Relaxed structures from a DFT study of the reaction Si-CH3 + CH3OH → Si-OCH3 + CH4 of one molecule with one Si-CH3 bond in organosilicate glass (SiCOH) with two methyl groups to three Si (modelled as Si27C18O45H54)

They can include metastable forms, forms that only their symmetry keeps from distorting, and reference structures, such as a clean host or a free molecule. Many lattices were held, and may come from another functional. Learned potentials proposed many of the starting structures, and made any amorphous part.

A cell of the film with the gas or its products, at a minimum along the reaction's path (19 C, 58 H, 46 O and 27 Si atoms), relaxed in r2SCAN+rVV10:
150
Lattice="12.579 0.0609 0.2249 0.062 11.8359 0.0011 0.2299 -0.0009 12.4264" pbc="T T T"
O 0.853 9.822 0.107
C 11.422 2.943 0.255
H 7.415 8.246 0.33
O 8.108 11.373 0.339
O 5.697 2.909 0.353
C 6.565 8.936 0.36
Si 2.333 9.208 0.38
H 2.953 4.185 0.463
Si 4.287 11.662 0.538
O 11.837 0.196 0.576
H 4.93 2.382 0.632
H 8.899 5.924 0.719
O 3.312 10.423 0.826
H 5.751 8.457 0.914
O 3.579 1.207 1.11
Si 2.135 1.968 1.109
H 7.258 1.776 1.158
H 7.422 3.55 1.248
H 5.31 4.795 1.235
C 10.77 9.462 1.156
Si 7.006 10.517 1.188
Si 12.229 10.564 1.183
C 6.721 2.714 1.329
H 11.625 3.124 1.318
C 2.425 3.761 1.322
H 10.534 6.247 1.319
H 5.852 6.473 1.299
O 5.678 11.457 1.324
H 1.891 7.016 1.449
H 1.48 4.3 1.454
C 9.598 5.727 1.54
H 9.881 9.983 1.514
H 9.807 4.654 1.552
C 5.263 5.715 1.824
H 4.225 6.052 1.842
C 2.275 7.992 1.762
H 10.937 8.581 1.782
H 3.039 3.929 2.211
H 3.266 7.848 2.202
O 1.211 1.393 2.297
H 6.309 2.701 2.344
O 0.172 10.793 2.491
H 8.991 1.787 2.611
H 1.626 8.377 2.557
O 7.595 10.265 2.683
O 8.445 7.798 3.094
Si 0.38 0.373 3.227
Si 8.882 6.236 3.152
O 7.563 5.324 3.469
Si 5.934 5.506 3.511
C 8.794 1.689 3.685
H 8.344 0.705 3.839
O 11.564 1.15 3.825
H 2.648 5.337 3.848
Si 8.154 9.236 3.811
H 10.48 10.057 3.876
H 8.067 2.458 3.963
H 0.9 5.28 4.162
O 5.293 4.216 4.274
O 9.971 6.015 4.355
O 5.597 6.829 4.412
O 1.249 0.089 4.561
Si 10.367 1.929 4.585
O 10.749 3.519 4.642
C 1.886 5.363 4.631
C 9.685 9.867 4.602
O 6.997 8.998 4.949
H 1.95 6.344 5.114
H 4.909 1.322 5.174
H 9.516 10.781 5.176
O 1.845 2.556 5.258
H 10.046 9.098 5.296
Si 10.246 4.843 5.438
H 6.591 1.724 5.557
Si 6.362 7.647 5.58
Si 1.526 1.073 5.815
Si 5.186 3.68 5.823
C 5.551 1.885 5.858
Si 2.154 4.041 5.881
O 10.299 1.399 6.131
O 7.561 6.748 6.208
O 8.891 4.496 6.263
O 3.697 4.04 6.405
O 11.412 5.308 6.471
H 7.311 11.073 6.5
O 2.76 0.527 6.694
O 6.267 4.487 6.735
O 0.223 1.071 6.76
O 5.307 7.953 6.751
H 5.428 1.464 6.859
H 12.511 7.916 6.919
H 11.566 9.409 6.902
Si 7.652 5.298 6.964
O 1.135 4.251 7.145
O 4.137 10.195 7.27
H 8.727 10.412 7.335
H 8.337 0.311 7.398
Si 11.307 1.563 7.389
C 7.93 11.16 7.399
C 11.979 8.632 7.554
Si 12.135 4.526 7.724
O 1.565 10.307 7.756
Si 2.932 11.15 7.759
O 11.357 3.097 7.891
H 11.142 8.107 8.024
Si 4.86 8.919 7.952
O 10.777 0.569 8.543
Si 0.495 9.386 8.556
C 7.939 5.536 8.763
O 6.133 9.443 8.801
H 4.133 2.835 8.897
H 8.781 6.215 8.931
O 3.861 8.123 8.925
Si 6.906 10.883 8.888
O 5.768 0.268 9.02
H 7.055 5.981 9.232
O 3.236 11.716 9.244
H 8.151 4.587 9.267
C 11.983 5.421 9.315
H 12.479 6.394 9.311
H 2.498 5.421 9.409
O 1.286 8.314 9.489
H 10.933 5.557 9.59
O 12.193 10.414 9.741
H 8.334 1.883 9.758
Si 4.458 0.645 9.913
C 4.187 2.458 9.925
Si 11.416 11.805 9.938
Si 2.729 7.79 10.038
H 12.456 4.81 10.091
C 2.695 5.976 10.332
O 7.773 10.803 10.257
H 3.235 2.696 10.411
H 4.989 2.987 10.448
O 12.34 1.103 10.559
H 3.665 5.646 10.72
C 8.191 1.722 10.834
O 10.198 11.508 10.941
H 7.168 2.007 11.094
H 1.929 5.704 11.066
Si 8.627 11.796 11.219
H 8.864 2.407 11.359
O 3.104 8.575 11.413
O 4.772 11.836 11.385
H 6.455 9.104 11.76
Si 12.585 1.457 12.127
O 1.61 1.627 12.125
H 11.911 3.848 12.127
H 10.575 2.78 12.578
H 10.807 9.132 12.556

A cell of the film with the gas or its products, at a minimum along the reaction's path (19 C, 58 H, 46 O and 27 Si atoms), relaxed in r2SCAN+rVV10:
150
Lattice="12.579 0.0609 0.2249 0.062 11.8359 0.0011 0.2299 -0.0009 12.4264" pbc="T T T"
H 8.111 8.349 0.209
Si 2.777 8.807 0.223
Si 4.405 11.298 0.215
H 10.401 2.117 0.33
C 11.398 2.567 0.312
C 7.101 8.76 0.313
O 1.3 9.477 0.285
O 12.462 11.75 0.324
O 8.229 11.386 0.403
H 1.924 5.223 0.719
H 8.996 5.934 0.68
C 0.865 5.423 0.892
H 6.511 8.05 0.898
Si 2.329 1.52 1.045
C 11.107 9.35 1.038
O 3.122 0.103 1.065
Si 12.634 10.36 1.129
Si 7.17 10.395 1.159
O 5.704 11.122 1.16
O 3.396 2.703 1.318
H 11.672 2.823 1.341
H 10.64 6.235 1.272
H 0.741 6.427 1.305
H 5.489 6.373 1.341
H 10.23 9.964 1.269
H 5.602 4.62 1.362
H 9.894 4.651 1.509
C 9.698 5.728 1.496
H 0.462 4.689 1.593
H 11.141 8.516 1.745
C 5.232 5.484 1.922
C 3.221 8.268 1.926
H 4.142 5.411 1.951
H 4.289 8.083 2.057
O 1.217 1.429 2.219
H 5.281 2.591 2.178
H 2.678 7.376 2.248
C 4.234 2.477 2.468
O 0.353 10.752 2.455
H 9.013 1.754 2.581
H 2.944 9.083 2.609
O 7.646 10.24 2.707
H 4.104 1.468 2.88
Si 8.987 6.244 3.108
O 8.6 7.818 3.095
Si 0.481 0.349 3.178
H 3.986 3.205 3.234
O 7.635 5.383 3.394
H 2.557 4.962 3.602
Si 6.021 5.521 3.581
C 8.848 1.612 3.655
H 8.419 0.615 3.784
O 11.64 1.067 3.806
Si 8.272 9.238 3.826
H 10.551 10.153 3.796
H 8.113 2.356 3.979
H 0.986 5.41 4.279
O 10.042 5.955 4.325
O 5.676 6.888 4.416
O 1.398 0.089 4.489
O 5.538 4.269 4.488
C 2.046 5.272 4.519
Si 10.43 1.849 4.554
O 10.785 3.446 4.628
C 9.813 9.905 4.565
H 2.46 6.239 4.825
O 7.145 8.988 4.993
O 2 2.518 5.231
H 10.248 9.127 5.203
H 9.646 10.789 5.184
H 5.041 1.36 5.29
Si 10.275 4.778 5.408
Si 6.444 7.668 5.619
H 6.719 1.76 5.703
Si 1.643 1.04 5.773
Si 2.26 4.011 5.841
C 5.674 1.906 5.996
Si 5.309 3.701 5.998
O 10.367 1.32 6.103
O 8.902 4.449 6.22
O 7.601 6.71 6.233
O 3.773 4.047 6.456
O 11.423 5.253 6.456
H 7.471 11.004 6.53
O 2.846 0.498 6.693
O 0.308 1.035 6.667
H 0.175 7.983 6.667
O 5.41 8.014 6.806
H 11.747 9.498 6.921
H 5.545 1.452 6.98
O 1.175 4.225 7.044
O 6.337 4.487 6.994
Si 7.751 5.29 7.027
Si 11.399 1.492 7.343
H 8.527 0.242 7.388
O 4.211 10.22 7.389
H 8.874 10.333 7.376
C 8.098 11.103 7.423
C 12.164 8.697 7.543
Si 12.185 4.468 7.678
O 11.433 3.026 7.85
H 11.328 8.111 7.938
Si 3.042 11.224 7.864
Si 4.969 8.952 8.046
O 1.658 10.426 7.996
O 10.918 0.485 8.509
H 2.505 5.45 8.535
Si 0.595 9.395 8.654
H 4.099 2.973 8.762
C 8.217 5.602 8.776
H 9.056 6.303 8.83
O 6.258 9.487 8.868
Si 7.065 10.909 8.917
O 5.961 0.327 8.996
O 3.995 8.178 9.06
O 3.361 0.079 9.276
H 8.499 4.681 9.296
C 12.046 5.345 9.28
H 7.374 6.053 9.312
H 12.526 6.326 9.281
O 1.389 8.271 9.518
H 10.996 5.466 9.562
C 2.798 5.705 9.554
C 4.486 2.667 9.738
H 3.829 5.363 9.691
Si 4.681 0.853 9.855
H 5.433 3.189 9.907
Si 2.779 7.497 9.908
O 12.198 10.334 9.851
Si 11.536 11.806 9.948
H 8.22 2.098 10.028
H 12.528 4.735 10.052
H 2.172 5.141 10.25
O 7.924 10.887 10.298
O 12.553 1.084 10.455
H 3.77 2.999 10.497
O 10.313 11.728 10.995
C 8.144 1.805 11.082
Si 8.665 0.049 11.301
O 4.935 0.429 11.404
H 7.106 1.94 11.4
O 3.003 7.65 11.513
H 8.767 2.489 11.666
H 6.887 8.843 11.743
Si 0.245 1.293 11.818
O 1.793 1.788 12.063
O 4.116 9.874 12.099
H 11.578 3.49 12.157
H 0.557 5.361 12.37
H 11.211 8.946 12.454

A cell of the film after the reaction, with the volatile product taken out (18 C, 54 H, 46 O and 27 Si atoms), relaxed in r2SCAN+rVV10:
145
Lattice="12.579 0.0609 0.2249 0.062 11.8359 0.0011 0.2299 -0.0009 12.4264" pbc="T T T"
O 3.933 9.593 0.131
O 1.279 9.823 0.073
H 8.232 8.315 0.247
Si 2.522 8.782 0.253
O 12.146 0.102 0.423
C 7.216 8.709 0.361
Si 4.431 11.106 0.366
O 8.351 11.313 0.442
H 8.976 5.915 0.687
H 6.635 7.982 0.932
C 11.153 9.345 1.027
Si 2.435 1.429 1.053
Si 12.574 10.501 1.081
O 3.222 0.022 1.226
O 3.509 2.631 1.169
H 11.796 2.999 1.208
H 5.797 5.149 1.206
Si 7.273 10.347 1.202
O 5.82 11.089 1.183
H 10.622 6.211 1.274
H 10.239 9.854 1.346
H 9.868 4.632 1.521
C 9.677 5.71 1.503
H 5.178 6.739 1.641
H 11.32 8.49 1.69
H 5.403 3.04 1.863
H 4.195 5.298 1.921
H 1.451 7.291 1.874
C 2.329 7.947 1.881
C 5.214 5.693 1.956
O 1.305 1.46 2.214
C 4.506 2.521 2.2
H 3.19 7.345 2.168
H 4.765 1.476 2.403
O 0.381 10.796 2.412
H 9.051 1.719 2.552
H 2.171 8.703 2.659
O 7.718 10.235 2.762
H 4.14 2.987 3.114
Si 8.981 6.235 3.12
O 8.611 7.81 3.122
Si 0.527 0.385 3.151
O 7.623 5.385 3.419
C 8.886 1.592 3.629
H 2.656 5.017 3.638
Si 6.012 5.559 3.611
H 8.468 0.593 3.771
O 11.689 1.113 3.765
H 10.605 10.117 3.838
H 8.14 2.331 3.941
Si 8.32 9.223 3.881
H 1.018 5.349 4.22
O 10.048 5.953 4.324
O 1.418 0.095 4.472
Si 10.464 1.855 4.525
O 5.494 4.274 4.452
C 2.068 5.282 4.523
O 5.702 6.891 4.508
O 10.801 3.453 4.607
C 9.872 9.866 4.611
H 2.394 6.272 4.858
O 7.197 8.982 5.054
O 2.046 2.529 5.202
H 10.307 9.078 5.237
H 9.715 10.746 5.239
H 5.063 1.355 5.262
Si 10.297 4.776 5.401
Si 1.681 1.054 5.746
H 6.735 1.763 5.696
Si 6.495 7.669 5.692
Si 2.284 4.016 5.837
C 5.684 1.907 5.973
Si 5.313 3.701 5.971
O 10.412 1.314 6.071
O 8.935 4.437 6.227
O 7.659 6.714 6.298
O 11.456 5.259 6.429
O 3.791 4.05 6.469
O 0.353 1.073 6.649
H 7.454 11.063 6.585
O 2.883 0.499 6.657
H 12.649 8.201 6.7
O 6.358 4.485 6.948
O 5.464 8.008 6.881
H 11.627 9.634 6.882
H 5.542 1.46 6.96
O 1.195 4.215 7.038
Si 7.78 5.264 7.041
Si 11.435 1.505 7.315
C 12.078 8.795 7.422
O 4.225 10.213 7.379
H 8.86 10.393 7.426
H 8.502 0.299 7.454
C 8.078 11.157 7.479
Si 12.206 4.475 7.659
O 11.444 3.037 7.83
H 11.267 8.168 7.806
Si 3.039 11.214 7.819
O 1.644 10.424 7.896
Si 4.979 8.968 8.084
O 10.964 0.493 8.479
H 2.645 5.423 8.511
Si 0.557 9.406 8.536
C 8.213 5.502 8.811
H 9.004 6.25 8.919
O 6.247 9.516 8.927
H 4.209 2.942 8.999
Si 7.05 10.942 8.976
O 5.926 0.341 9.069
O 3.98 8.218 9.093
O 3.309 0.048 9.249
C 12.044 5.378 9.242
H 12.51 6.365 9.217
H 8.549 4.57 9.278
O 1.337 8.215 9.318
H 7.337 5.864 9.361
H 10.99 5.491 9.508
C 2.825 5.712 9.547
H 3.844 5.4 9.801
Si 2.715 7.513 9.843
O 12.207 10.322 9.802
Si 11.565 11.803 9.918
Si 4.612 0.741 9.951
C 4.435 2.562 10.002
H 12.523 4.797 10.035
H 8.177 2.175 10.237
H 2.143 5.147 10.187
H 5.352 3.049 10.347
O 7.919 10.909 10.349
O 12.613 1.039 10.442
H 3.619 2.856 10.666
O 10.328 11.751 10.944
C 8.124 1.784 11.26
O 4.817 0.078 11.417
O 2.774 7.732 11.449
Si 8.765 11.872 11.351
H 7.082 1.845 11.593
Si 0.304 1.335 11.787
H 7.001 8.802 11.792
H 8.716 2.438 11.908
O 1.908 1.553 12.046
H 12.35 3.802 12.093
H 10.897 2.81 12.275
H 11.229 8.975 12.434
C 11.954 2.889 12.547

A cell of the film after the reaction, with the volatile product taken out (18 C, 54 H, 46 O and 27 Si atoms), relaxed in r2SCAN+rVV10:
145
Lattice="12.579 0.0609 0.2249 0.062 11.8359 0.0011 0.2299 -0.0009 12.4264" pbc="T T T"
C 6.869 8.84 0.214
O 8.216 11.347 0.297
H 10.454 1.688 0.433
C 11.401 2.233 0.374
H 0.814 4.346 0.364
Si 4.449 11.753 0.447
Si 2.793 9.099 0.473
O 1.171 9.088 0.599
O 3.277 10.652 0.553
H 9.22 5.753 0.697
H 6.354 8.108 0.841
O 3.804 1.31 1.05
Si 2.33 1.969 1.035
C 10.964 9.413 1.057
Si 7.136 10.429 1.111
H 5.717 6.066 1.193
Si 12.596 10.228 1.197
O 2.501 3.558 1.311
C 1.36 4.418 1.313
H 10.155 10.121 1.253
O 5.754 11.288 1.273
H 11.675 2.535 1.389
H 5.847 4.309 1.359
H 1.709 5.445 1.441
H 10.818 6.144 1.357
H 10.121 4.538 1.621
C 9.886 5.605 1.554
H 4.356 5.106 1.818
C 5.442 5.216 1.823
H 10.871 8.573 1.75
H 3.222 7.112 1.876
C 3.486 8.172 1.9
H 4.573 8.245 1.983
O 1.366 1.308 2.147
H 0.683 4.168 2.14
H 9.11 1.871 2.547
O 0.285 10.752 2.482
O 7.717 10.166 2.606
H 3.062 8.597 2.817
O 8.628 7.716 2.991
Si 9.089 6.164 3.115
Si 0.555 0.345 3.153
O 7.778 5.245 3.423
Si 6.144 5.323 3.515
C 8.963 1.651 3.61
H 8.594 0.624 3.681
H 2.829 4.962 3.691
Si 8.301 9.14 3.723
O 11.765 1.166 3.773
H 10.601 10.014 3.774
H 8.185 2.328 3.978
H 1.251 5.491 4.316
O 5.748 6.689 4.336
O 5.611 4.058 4.379
O 10.136 6.015 4.367
O 1.466 0.081 4.465
Si 10.534 1.916 4.518
C 9.82 9.804 4.511
O 10.89 3.511 4.585
C 2.291 5.285 4.588
H 2.749 6.217 4.937
O 7.141 8.872 4.851
H 9.633 10.716 5.082
H 5.199 1.2 5.204
O 2 2.527 5.243
H 10.211 9.05 5.205
Si 10.43 4.825 5.425
Si 6.478 7.548 5.508
H 6.864 1.585 5.67
Si 1.695 1.027 5.757
C 5.812 1.737 5.934
Si 5.445 3.529 5.915
Si 2.41 3.981 5.875
O 10.455 1.387 6.065
O 7.649 6.655 6.189
O 9.097 4.482 6.289
O 3.934 3.879 6.447
O 11.633 5.268 6.424
H 7.53 10.929 6.42
O 2.919 0.495 6.658
O 0.366 0.964 6.664
O 5.417 7.933 6.66
H 0.469 7.711 6.761
H 12.02 9.189 6.757
H 5.651 1.284 6.913
O 6.495 4.346 6.863
Si 7.838 5.247 6.997
O 1.371 4.261 7.112
H 8.581 0.171 7.284
Si 11.478 1.52 7.317
O 4.265 10.166 7.269
H 8.931 10.263 7.275
C 8.152 11.032 7.314
C 12.388 8.475 7.503
Si 12.362 4.49 7.675
O 11.601 3.05 7.815
Si 3.108 11.17 7.777
H 11.529 7.915 7.883
Si 5.016 8.881 7.902
O 1.716 10.381 7.882
O 10.918 0.559 8.488
Si 0.682 9.356 8.592
O 6.312 9.399 8.728
H 4.271 2.864 8.786
C 8.172 5.584 8.774
Si 7.124 10.82 8.81
O 6.021 0.235 8.932
H 8.973 6.322 8.882
O 4.04 8.084 8.902
O 3.489 11.79 9.223
H 8.463 4.674 9.308
C 12.17 5.358 9.281
H 7.279 5.993 9.259
H 12.703 6.31 9.327
H 2.63 5.432 9.379
H 11.113 5.536 9.502
O 1.503 8.397 9.62
O 12.175 10.294 9.655
Si 4.746 0.702 9.833
C 4.521 2.522 9.797
H 8.255 2 9.877
Si 11.557 11.767 9.871
H 5.419 3.058 10.12
H 12.571 4.711 10.069
Si 2.947 7.778 10.069
O 8.004 10.777 10.178
C 2.839 5.961 10.315
O 12.613 0.976 10.431
H 3.691 2.806 10.452
H 3.788 5.582 10.709
C 8.203 1.724 10.936
O 10.36 11.639 10.945
H 2.055 5.708 11.035
Si 8.76 11.8 11.192
O 5.03 0.139 11.33
H 7.181 1.896 11.285
O 3.439 8.492 11.449
H 8.865 2.395 11.493
H 6.521 8.98 11.72
Si 0.337 1.092 11.8
O 1.827 1.732 12.017
H 11.464 3.137 12.206
H 8.068 8.411 12.361
O 0.362 11.431 12.4
H 11.066 9.035 12.462

A cell of the film after the gas was taken out (18 C, 54 H, 45 O and 27 Si atoms), relaxed in r2SCAN+rVV10:
144
Lattice="12.579 0.0609 0.2249 0.062 11.8359 0.0011 0.2299 -0.0009 12.4264" pbc="T T T"
O 0.969 9.783 0.067
H 7.385 8.324 0.237
O 8.2 11.321 0.222
O 11.99 0.199 0.334
H 2.953 4.355 0.307
C 6.525 8.996 0.332
Si 2.514 9.328 0.271
Si 4.316 0.03 0.421
H 9.035 6.042 0.608
O 3.388 10.626 0.69
Si 2.201 2.102 0.925
O 3.663 1.398 0.989
H 5.772 8.5 0.955
C 10.857 9.535 1.032
Si 12.337 10.609 1.048
H 11.598 3.083 1.117
C 2.369 3.915 1.119
H 1.385 4.395 1.142
H 6.023 6.249 1.082
Si 7.037 10.59 1.099
H 10.67 6.321 1.229
O 5.773 11.618 1.192
H 5.562 4.547 1.263
H 2.19 7.121 1.334
H 9.898 4.745 1.448
C 9.718 5.824 1.437
H 9.973 10.08 1.367
H 4.393 5.825 1.62
C 2.63 8.082 1.622
C 5.446 5.549 1.693
H 11.003 8.666 1.68
H 3.664 7.907 1.931
O 1.239 1.523 2.087
H 2.873 4.131 2.065
H 9.029 1.985 2.414
O 0.228 10.918 2.354
H 2.088 8.451 2.501
O 7.629 10.361 2.594
Si 8.993 6.348 3.041
O 8.516 7.897 2.962
Si 0.448 0.511 3.055
O 7.702 5.406 3.384
Si 6.071 5.532 3.419
C 8.852 1.815 3.484
H 8.453 0.802 3.587
O 11.635 1.284 3.682
Si 8.213 9.325 3.699
H 8.088 2.528 3.809
H 2.843 5.486 3.793
H 10.533 10.15 3.755
H 1.09 5.482 4.09
O 5.457 4.264 4.226
O 5.678 6.89 4.247
O 10.076 6.177 4.257
O 1.364 0.243 4.363
Si 10.416 2.068 4.407
O 10.794 3.66 4.47
C 9.742 9.964 4.487
C 2.074 5.516 4.569
O 7.054 9.069 4.828
H 5.016 1.388 5.083
O 1.961 2.694 5.107
H 2.171 6.481 5.079
H 9.571 10.885 5.051
H 10.108 9.204 5.187
Si 10.347 4.976 5.311
Si 6.391 7.728 5.443
H 6.697 1.756 5.503
Si 1.601 1.208 5.637
C 5.654 1.927 5.789
Si 5.315 3.726 5.767
Si 2.288 4.151 5.782
O 10.32 1.555 5.959
O 7.565 6.835 6.12
O 9.007 4.648 6.168
O 3.823 4.105 6.331
O 11.547 5.403 6.319
H 7.382 11.155 6.361
O 0.256 1.207 6.515
O 2.789 0.651 6.571
O 5.302 8.083 6.571
O 6.396 4.517 6.697
H 11.714 9.448 6.729
H 5.507 1.492 6.78
H 12.74 8.014 6.824
Si 7.745 5.399 6.881
O 1.247 4.338 7.033
Si 11.357 1.685 7.199
O 4.08 10.288 7.171
H 8.771 10.465 7.216
H 8.421 0.372 7.27
C 7.991 11.232 7.268
C 12.122 8.697 7.415
Si 12.241 4.621 7.586
O 11.439 3.205 7.746
Si 2.934 11.308 7.675
H 11.284 8.125 7.824
Si 4.863 9.022 7.803
O 1.523 10.546 7.751
O 10.845 0.67 8.341
Si 0.502 9.519 8.484
O 6.14 9.562 8.64
C 8.06 5.674 8.671
Si 6.947 10.983 8.747
H 4.182 2.998 8.77
H 8.85 6.419 8.812
O 3.898 8.179 8.774
O 5.833 0.39 8.876
O 3.241 0.063 9.133
H 8.363 4.75 9.174
C 12.07 5.524 9.172
H 7.157 6.053 9.161
H 12.575 6.492 9.175
H 2.477 5.561 9.396
H 11.016 5.674 9.425
O 1.346 8.504 9.435
O 12.058 10.453 9.629
Si 11.362 0.095 9.766
Si 4.544 0.801 9.785
C 4.306 2.622 9.793
Si 2.792 7.943 9.94
H 7.972 2.189 10.021
H 12.518 4.912 9.962
O 7.814 10.914 10.12
H 5.155 3.148 10.243
O 12.464 1.145 10.34
H 3.398 2.877 10.348
C 2.7 6.142 10.297
H 3.665 5.797 10.685
O 10.18 11.846 10.779
C 7.938 1.808 11.048
H 1.933 5.92 11.047
Si 8.543 0.067 11.141
O 4.812 0.185 11.263
O 3.268 8.758 11.266
H 6.907 1.879 11.406
H 8.548 2.465 11.676
H 6.329 9.147 11.761
Si 12.707 1.491 11.913
O 1.722 1.707 11.924
H 12.025 3.875 11.97
H 10.658 2.788 12.248
H 10.896 9.182 12.439
C 11.72 2.946 12.461

A cell of the film with the gas or its products, at a minimum along the reaction's path (19 C, 58 H, 46 O and 27 Si atoms), relaxed in r2SCAN+rVV10:
150
Lattice="12.579 0.0609 0.2249 0.062 11.8359 0.0011 0.2299 -0.0009 12.4264" pbc="T T T"
H 7.724 8.202 0.244
O 5.786 2.689 0.317
C 6.855 8.867 0.26
Si 2.504 9.078 0.29
O 8.324 11.346 0.285
H 3.424 3.891 0.414
O 11.988 0.189 0.531
Si 4.433 11.491 0.568
H 8.996 5.834 0.654
H 6.038 8.368 0.789
O 3.687 10.073 0.769
Si 2.32 1.838 1.14
C 11.083 9.377 1.058
Si 7.23 10.452 1.112
Si 12.476 10.567 1.104
H 11.744 3.105 1.166
H 5.534 4.754 1.184
H 10.657 6.125 1.199
O 5.889 11.36 1.246
O 3.563 0.82 1.331
H 7.251 1.591 1.328
C 2.828 3.588 1.278
H 6.07 6.436 1.253
H 1.609 6.988 1.274
C 6.661 2.502 1.434
H 1.953 4.241 1.362
H 10.162 9.846 1.413
H 9.902 4.549 1.467
C 9.717 5.627 1.454
H 7.334 3.361 1.569
C 2.191 7.847 1.626
H 4.427 6.006 1.74
H 11.293 8.503 1.683
C 5.468 5.678 1.763
H 3.126 7.476 2.05
H 3.445 3.722 2.171
O 1.206 1.504 2.275
H 6.031 2.405 2.32
H 1.639 8.321 2.445
O 0.399 10.791 2.418
H 9.107 1.642 2.612
O 7.828 10.205 2.605
O 8.644 7.731 3.022
Si 9.054 6.163 3.081
Si 0.516 0.368 3.188
O 7.73 5.27 3.432
Si 6.103 5.475 3.467
C 8.902 1.608 3.688
H 2.761 5.223 3.743
Si 8.373 9.176 3.736
H 10.698 10.007 3.81
H 8.426 0.644 3.892
O 11.653 1.001 3.852
H 8.193 2.409 3.921
H 1.03 5.249 4.132
O 5.443 4.195 4.228
O 10.157 5.93 4.268
O 5.782 6.804 4.364
O 1.445 0.09 4.485
C 9.908 9.787 4.532
Si 10.483 1.845 4.577
O 10.901 3.428 4.587
C 2.037 5.318 4.557
O 7.213 8.962 4.875
H 2.157 6.316 4.991
H 9.734 10.682 5.136
H 5.041 1.311 5.154
O 2.03 2.535 5.234
H 10.274 8.998 5.2
Si 10.413 4.768 5.365
H 6.724 1.702 5.546
Si 6.567 7.624 5.519
Si 1.698 1.047 5.762
C 5.682 1.876 5.836
Si 5.336 3.674 5.782
Si 2.315 4.029 5.837
O 10.414 1.367 6.14
O 7.763 6.715 6.14
O 9.054 4.441 6.194
O 3.856 4.057 6.368
O 11.573 5.238 6.399
H 7.372 11.123 6.458
O 2.914 0.492 6.662
O 0.372 1.031 6.677
O 6.433 4.477 6.68
O 5.537 7.952 6.705
H 5.545 1.467 6.841
H 12.629 7.886 6.774
H 11.7 9.389 6.816
Si 7.832 5.266 6.897
O 1.297 4.238 7.102
O 4.328 10.177 7.218
H 8.375 0.397 7.342
H 8.829 10.513 7.262
C 8.005 11.229 7.346
Si 11.472 1.52 7.357
C 12.119 8.59 7.438
O 1.739 10.224 7.639
Si 12.292 4.49 7.673
Si 3.09 11.093 7.7
O 11.537 3.051 7.87
H 11.285 8.063 7.912
Si 5.053 8.901 7.904
Si 0.667 9.302 8.437
O 10.976 0.518 8.52
C 8.124 5.501 8.696
H 4.099 2.715 8.828
O 4.047 8.083 8.848
O 6.301 9.443 8.784
H 8.945 6.204 8.868
Si 7.039 10.901 8.867
O 5.878 0.252 9.086
H 8.368 4.555 9.191
H 2.681 5.321 9.178
C 12.111 5.409 9.245
H 7.228 5.916 9.17
H 12.6 6.385 9.232
O 3.35 11.618 9.208
O 1.452 8.2 9.336
H 11.057 5.54 9.505
O 12.392 10.324 9.653
Si 4.519 0.584 9.931
C 4.204 2.392 9.871
Si 2.886 7.671 9.906
Si 11.647 11.725 9.888
H 9.174 2.063 10.03
H 12.577 4.815 10.038
C 2.883 5.846 10.117
O 7.981 10.831 10.188
H 5.007 2.982 10.323
H 3.273 2.634 10.391
O 12.599 0.999 10.503
H 7.479 1.871 10.453
H 3.864 5.518 10.479
C 8.5 1.721 10.825
H 2.138 5.531 10.855
O 10.431 11.429 10.899
Si 8.872 11.76 11.174
O 3.197 8.388 11.325
O 4.785 11.816 11.418
H 8.673 2.356 11.7
H 6.761 9.037 11.654
Si 0.234 1.35 11.84
H 6.559 2.663 11.945
H 12.313 3.832 12.014
O 1.83 1.539 12.118
H 10.845 2.876 12.244
O 1.381 9.944 12.437
C 11.904 2.947 12.51
H 11.145 9.042 12.456
